Relaxed point defects in SbAs23B24 (P31m)

Each is one defect in a periodic cell, named by the atoms that it adds and removes. Nearby atoms may have rearranged, and its site needn't be the most stable one. Unless it was free, the lattice is the bulk crystal's, which may come from another functional.

One interstitial H atom (As46B48HSb2, charge +1), loosely relaxed in r2SCAN+rVV10:
97
Lattice="0 0 11.1751 11.6826 0 0 5.8413 10.1175 0" pbc="T T T"
B 5.852 0.001 0.007
B 8.762 1.692 0.014
B 5.852 3.372 0.013
B 11.686 3.389 0.012
B 2.924 5.059 0.01
B 8.768 5.059 0.007
B 5.845 6.728 0.012
B 11.694 6.746 0.013
B 14.603 8.429 0.014
As 2.981 1.754 2.039
As 8.824 8.361 2.038
As 5.85 0.001 2.096
As 8.74 1.709 2.1
As 5.855 3.376 2.1
As 11.678 3.419 2.097
As 2.923 5.059 2.1
As 8.767 5.06 2.096
As 5.837 6.697 2.098
As 11.698 6.743 2.1
As 14.58 8.41 2.099
Sb 5.844 10.115 2.111
B 7.995 10.116 2.688
B 7.8 0 2.808
B 4.899 1.699 2.793
B 10.656 1.809 2.832
B 7.785 3.39 2.806
B 13.628 3.376 2.803
B 4.868 5.029 2.805
B 10.711 5.086 2.802
B 7.786 6.738 2.803
B 13.626 6.729 2.807
B 4.813 8.306 2.831
B 10.742 8.418 2.794
H 8.759 10.102 3.661
As 7.791 0.001 4.897
As 4.869 1.686 4.89
As 10.675 1.732 4.888
As 7.779 3.379 4.893
As 13.624 3.376 4.893
As 4.862 5.05 4.892
As 10.707 5.067 4.89
As 7.782 6.742 4.893
As 13.621 6.738 4.894
As 10.713 8.436 4.891
As 16.516 8.383 4.887
As 7.767 10.116 5.097
B 11.609 -0.001 5.454
B 5.841 0.004 5.595
B 2.926 1.717 5.629
B 8.74 1.697 5.607
B 5.832 3.375 5.6
B 11.676 3.387 5.606
B 8.757 5.061 5.595
B 14.596 5.058 5.6
B 5.835 6.73 5.606
B 11.673 6.745 5.6
B 8.77 8.401 5.632
B 14.581 8.423 5.606
As 5.853 0.001 7.685
Sb 11.68 0 7.695
As 2.967 1.714 7.713
As 8.731 1.714 7.692
As 5.848 3.373 7.687
As 11.676 3.419 7.689
As 2.921 5.056 7.688
As 8.763 5.062 7.683
As 5.837 6.697 7.69
As 11.69 6.747 7.687
As 8.811 8.403 7.714
As 14.573 8.406 7.692
B 7.801 0 8.395
B 4.91 1.695 8.389
B 10.647 1.81 8.413
B 7.78 3.392 8.391
B 13.627 3.379 8.392
B 4.867 5.028 8.392
B 10.708 5.089 8.39
B 7.787 6.736 8.392
B 13.621 6.726 8.392
B 4.807 8.305 8.412
B 10.753 8.422 8.39
B 7.934 10.116 8.407
As 7.802 0.001 10.484
As 4.897 1.689 10.47
As 10.708 1.716 10.478
As 7.796 3.376 10.48
As 13.633 3.382 10.473
As 4.872 5.046 10.48
As 10.716 5.071 10.478
As 7.791 6.733 10.472
As 13.639 6.741 10.48
As 4.866 8.399 10.477
As 10.739 8.427 10.472
As 7.84 10.116 10.464
B 0.023 -0.001 11.054
B 2.943 1.706 11.147
B 8.785 8.41 11.147

One interstitial H atom (As46B48HSb2, charge -1), loosely relaxed in r2SCAN+rVV10:
97
Lattice="0 0 11.1751 11.6826 0 0 5.8413 10.1175 0" pbc="T T T"
B 5.836 0.001 0.01
B 2.908 1.686 0.017
B 8.734 1.695 0.012
B 5.831 3.382 0.009
B 11.661 3.378 0.015
B 8.746 5.064 0.013
B 14.588 5.055 0.012
B 5.821 6.74 0.016
B 11.672 6.736 0.009
B 8.751 8.433 0.017
B 14.576 8.423 0.011
Sb 0.053 0 2.086
As 5.843 -0.001 2.097
As 2.984 1.741 2.096
As 8.718 1.715 2.097
As 5.865 3.406 2.093
As 11.651 3.396 2.102
As 2.915 5.05 2.103
As 8.756 5.07 2.104
As 5.812 6.721 2.103
As 11.707 6.71 2.092
As 8.826 8.377 2.097
As 14.56 8.403 2.095
B 7.786 -0.001 2.793
B 4.934 1.747 2.784
B 10.622 1.781 2.8
B 7.779 3.402 2.797
B 13.612 3.368 2.803
B 4.859 5.04 2.799
B 10.699 5.075 2.799
B 7.771 6.749 2.805
B 13.621 6.714 2.796
B 16.463 8.336 2.8
B 10.775 8.367 2.783
B 2.649 0 3.075
H 3.761 0.001 3.606
As 1.951 -0.001 4.949
As 7.779 0 4.885
As 4.866 1.696 4.88
As 10.674 1.711 4.862
As 7.771 3.382 4.886
As 13.613 3.366 4.896
As 4.853 5.053 4.889
As 10.694 5.063 4.889
As 13.614 6.733 4.885
As 7.772 6.751 4.897
As 10.708 8.418 4.88
As 16.516 8.405 4.862
B 11.645 0 5.447
B 5.828 0 5.583
B 2.917 1.696 5.626
B 8.735 1.696 5.591
B 5.827 3.378 5.602
B 11.659 3.38 5.595
B 8.742 5.065 5.595
B 14.584 5.053 5.595
B 5.819 6.738 5.595
B 11.669 6.739 5.602
B 8.759 8.423 5.626
B 14.577 8.422 5.59
As 5.833 0 7.681
Sb 11.664 0.001 7.669
As 2.952 1.708 7.701
As 8.717 1.714 7.678
As 5.831 3.376 7.688
As 11.658 3.41 7.682
As 8.744 5.067 7.686
As 14.586 5.051 7.685
As 5.818 6.707 7.682
As 11.673 6.741 7.688
As 8.794 8.41 7.701
As 14.559 8.403 7.677
B 2.074 -0.001 8.412
B 4.888 1.696 8.398
B 10.626 1.806 8.408
B 7.762 3.392 8.389
B 13.613 3.369 8.399
B 4.851 5.035 8.389
B 10.692 5.081 8.389
B 7.773 6.747 8.4
B 13.605 6.724 8.388
B 16.468 8.311 8.407
B 10.731 8.42 8.398
B 13.625 10.116 8.385
As 1.945 0 10.474
As 7.781 -0.001 10.476
As 4.865 1.688 10.486
As 10.674 1.709 10.467
As 7.775 3.379 10.476
As 13.615 3.37 10.488
As 4.854 5.056 10.477
As 10.696 5.061 10.477
As 7.774 6.748 10.488
As 13.616 6.737 10.475
As 10.708 8.43 10.485
As 16.516 8.408 10.466
B 11.633 0 11.04

One interstitial H atom (As92B96HSb4, atomic moments summing to 0.6 μB), loosely relaxed in r2SCAN+rVV10:
193
Lattice="-11.6826 0 -5.5876 5.8413 10.1175 -5.5876 5.8413 -10.1175 -11.1751" pbc="T T T"
Sb 0.041 0.002 -20.263
B -1.022 -1.801 -19.531
B -1.024 1.804 -19.531
B 2.436 0 -19.384
H 3.562 -0.003 -18.856
As -3.897 -6.74 -17.47
As -0.977 -5.066 -17.468
As -3.902 -3.379 -17.467
As 1.946 -3.375 -17.463
As -1.002 -1.72 -17.471
As 4.866 -1.687 -17.478
As 7.792 -0.001 -17.464
As -1.004 1.724 -17.472
As 4.865 1.686 -17.477
As 1.923 0.001 -17.402
B -0.049 0.003 -16.888
B -2.922 -5.058 -16.76
B 2.922 -5.058 -16.76
B -0.003 -3.383 -16.756
B 5.838 -3.371 -16.758
B -2.936 -1.696 -16.755
B 8.757 -1.692 -16.756
B 5.844 0 -16.77
B -2.936 1.699 -16.755
B -0.004 3.387 -16.754
B 2.918 -1.692 -16.743
B 2.917 1.694 -16.743
As -2.864 -8.353 -14.697
As -5.848 -6.695 -14.669
As 0.027 -6.724 -14.678
As -2.92 -5.049 -14.67
As 2.931 -5.049 -14.669
As -5.839 -3.369 -14.669
As -0.003 -3.409 -14.669
As 5.849 -3.368 -14.671
As -2.952 -1.707 -14.668
As 2.962 -1.706 -14.662
As 8.743 -1.704 -14.672
Sb -0.008 0.003 -14.673
As 5.847 0 -14.675
As -2.951 1.713 -14.667
As 2.961 1.708 -14.661
As 8.74 1.705 -14.672
As -0.003 3.415 -14.668
As 5.846 3.369 -14.672
As -2.922 5.061 -14.671
B -0.926 -8.385 -13.986
B -3.902 -6.724 -13.965
B 1.946 -6.719 -13.966
B -0.974 -5.077 -13.967
B 4.871 -5.028 -13.965
B -3.912 -3.381 -13.964
B 1.948 -3.37 -13.958
B 7.778 -3.386 -13.966
B 4.897 -1.693 -13.964
B -3.889 0.003 -13.962
B 7.795 0.001 -13.965
B 4.896 1.694 -13.964
B -3.912 3.389 -13.965
B 1.946 3.373 -13.957
B -0.978 5.085 -13.967
B -3.896 6.745 -13.969
B -1.043 -1.804 -13.944
B 2.084 0.002 -13.947
B -1.043 1.81 -13.942
As 4.853 -8.399 -11.883
As -3.898 -6.741 -11.875
As 1.941 -6.74 -11.876
As -0.977 -5.067 -11.878
As -6.82 -5.049 -11.878
As 4.864 -5.049 -11.877
As -3.899 -3.376 -11.876
As 1.946 -3.373 -11.87
As -6.808 -1.687 -11.877
As -0.992 -1.718 -11.887
As 4.877 -1.686 -11.876
As -3.892 0 -11.873
As 1.982 0 -11.887
As 7.789 0.001 -11.875
As -6.807 1.685 -11.879
As -0.992 1.718 -11.886
As 4.877 1.687 -11.876
As -3.898 3.377 -11.877
As 1.947 3.372 -11.87
As 7.779 3.381 -11.878
As 4.865 5.05 -11.878
As -0.974 5.064 -11.879
As -3.895 6.739 -11.882
As 1.947 6.736 -11.881
B 0 -0.001 -11.321
B 2.914 -8.426 -11.168
B -0.005 -6.748 -11.17
B 5.84 -6.73 -11.168
B -2.923 -5.059 -11.172
B 2.918 -5.058 -11.168
B -5.841 -3.371 -11.169
B -0.002 -3.384 -11.166
B 5.841 -3.372 -11.168
B -2.929 -1.692 -11.166
B 2.931 -1.691 -11.167
B -5.837 -0.001 -11.172
B 5.846 0.001 -11.17
B -2.929 1.691 -11.167
B 2.932 1.69 -11.168
B -5.84 3.371 -11.17
B 0.001 3.383 -11.167
B 5.841 3.374 -11.169
B -2.919 5.058 -11.173
B 2.922 5.056 -11.17
B -5.841 6.731 -11.169
B 0.008 6.74 -11.175
B -2.913 8.416 -11.183
As -2.921 -5.064 -9.082
As 2.919 -5.052 -9.079
As -5.838 -3.373 -9.083
As -0.005 -3.415 -9.081
As -8.722 -1.702 -9.083
As -2.951 -1.713 -9.082
As 2.961 -1.701 -9.081
As -5.834 -0.002 -9.083
Sb 0.004 -0.004 -9.102
As 5.85 0.002 -9.081
As -8.723 1.701 -9.082
As -2.95 1.704 -9.083
As 2.962 1.698 -9.082
As -5.838 3.369 -9.084
As -0.002 3.407 -9.082
As 5.846 3.371 -9.082
As -2.919 5.048 -9.083
As 2.929 5.049 -9.081
As -5.848 6.695 -9.082
As 0.027 6.724 -9.091
As 5.837 6.702 -9.086
As -2.863 8.351 -9.11
As 2.893 8.404 -9.082
B 1.934 -6.728 -8.377
B -0.976 -5.086 -8.378
B 4.86 -5.028 -8.378
B -3.91 -3.39 -8.38
B 1.945 -3.369 -8.375
B -1.041 -1.806 -8.362
B -6.789 -1.695 -8.38
B 4.894 -1.691 -8.378
B -9.597 0 -8.36
B -3.89 -0.004 -8.376
B 2.084 -0.001 -8.36
B -6.789 1.693 -8.381
B 4.894 1.694 -8.379
B -1.039 1.798 -8.362
B -3.909 3.38 -8.381
B 1.949 3.367 -8.376
B -6.823 5.029 -8.38
B 4.868 5.03 -8.379
B -0.972 5.077 -8.381
B -3.901 6.723 -8.378
B 1.944 6.719 -8.378
B 4.805 8.313 -8.359
B -0.926 8.386 -8.399
As 1.946 -3.371 -6.286
As -6.805 -1.691 -6.294
As -0.99 -1.717 -6.303
As -9.697 0 -6.302
As -3.892 -0.002 -6.288
As 1.982 -0.001 -6.301
As -6.805 1.69 -6.294
As -0.989 1.714 -6.304
As -3.895 3.377 -6.293
As 1.948 3.37 -6.287
As 4.865 5.049 -6.292
As -0.974 5.066 -6.292
As 1.942 6.74 -6.29
As 4.854 8.4 -6.296
B 0.001 -0.001 -5.733
B 2.918 -5.056 -5.584
B -0.001 -3.384 -5.583
B -2.926 -1.693 -5.581
B 2.931 -1.69 -5.581
B -5.838 0 -5.589
B -8.755 1.702 -5.595
B -2.926 1.691 -5.581
B 2.932 1.69 -5.581
B -5.835 3.377 -5.587
B 0 3.382 -5.583
B 2.919 5.056 -5.585
As -5.84 0 -3.503
Sb 0.002 -0.001 -3.515
As -2.948 1.711 -3.493
As -0.005 3.414 -3.497
As 2.919 5.054 -3.497
B -3.893 -0.001 -2.791
B -1.036 1.804 -2.77
B 1.944 3.373 -2.793
B 0.005 0.001 -0.136
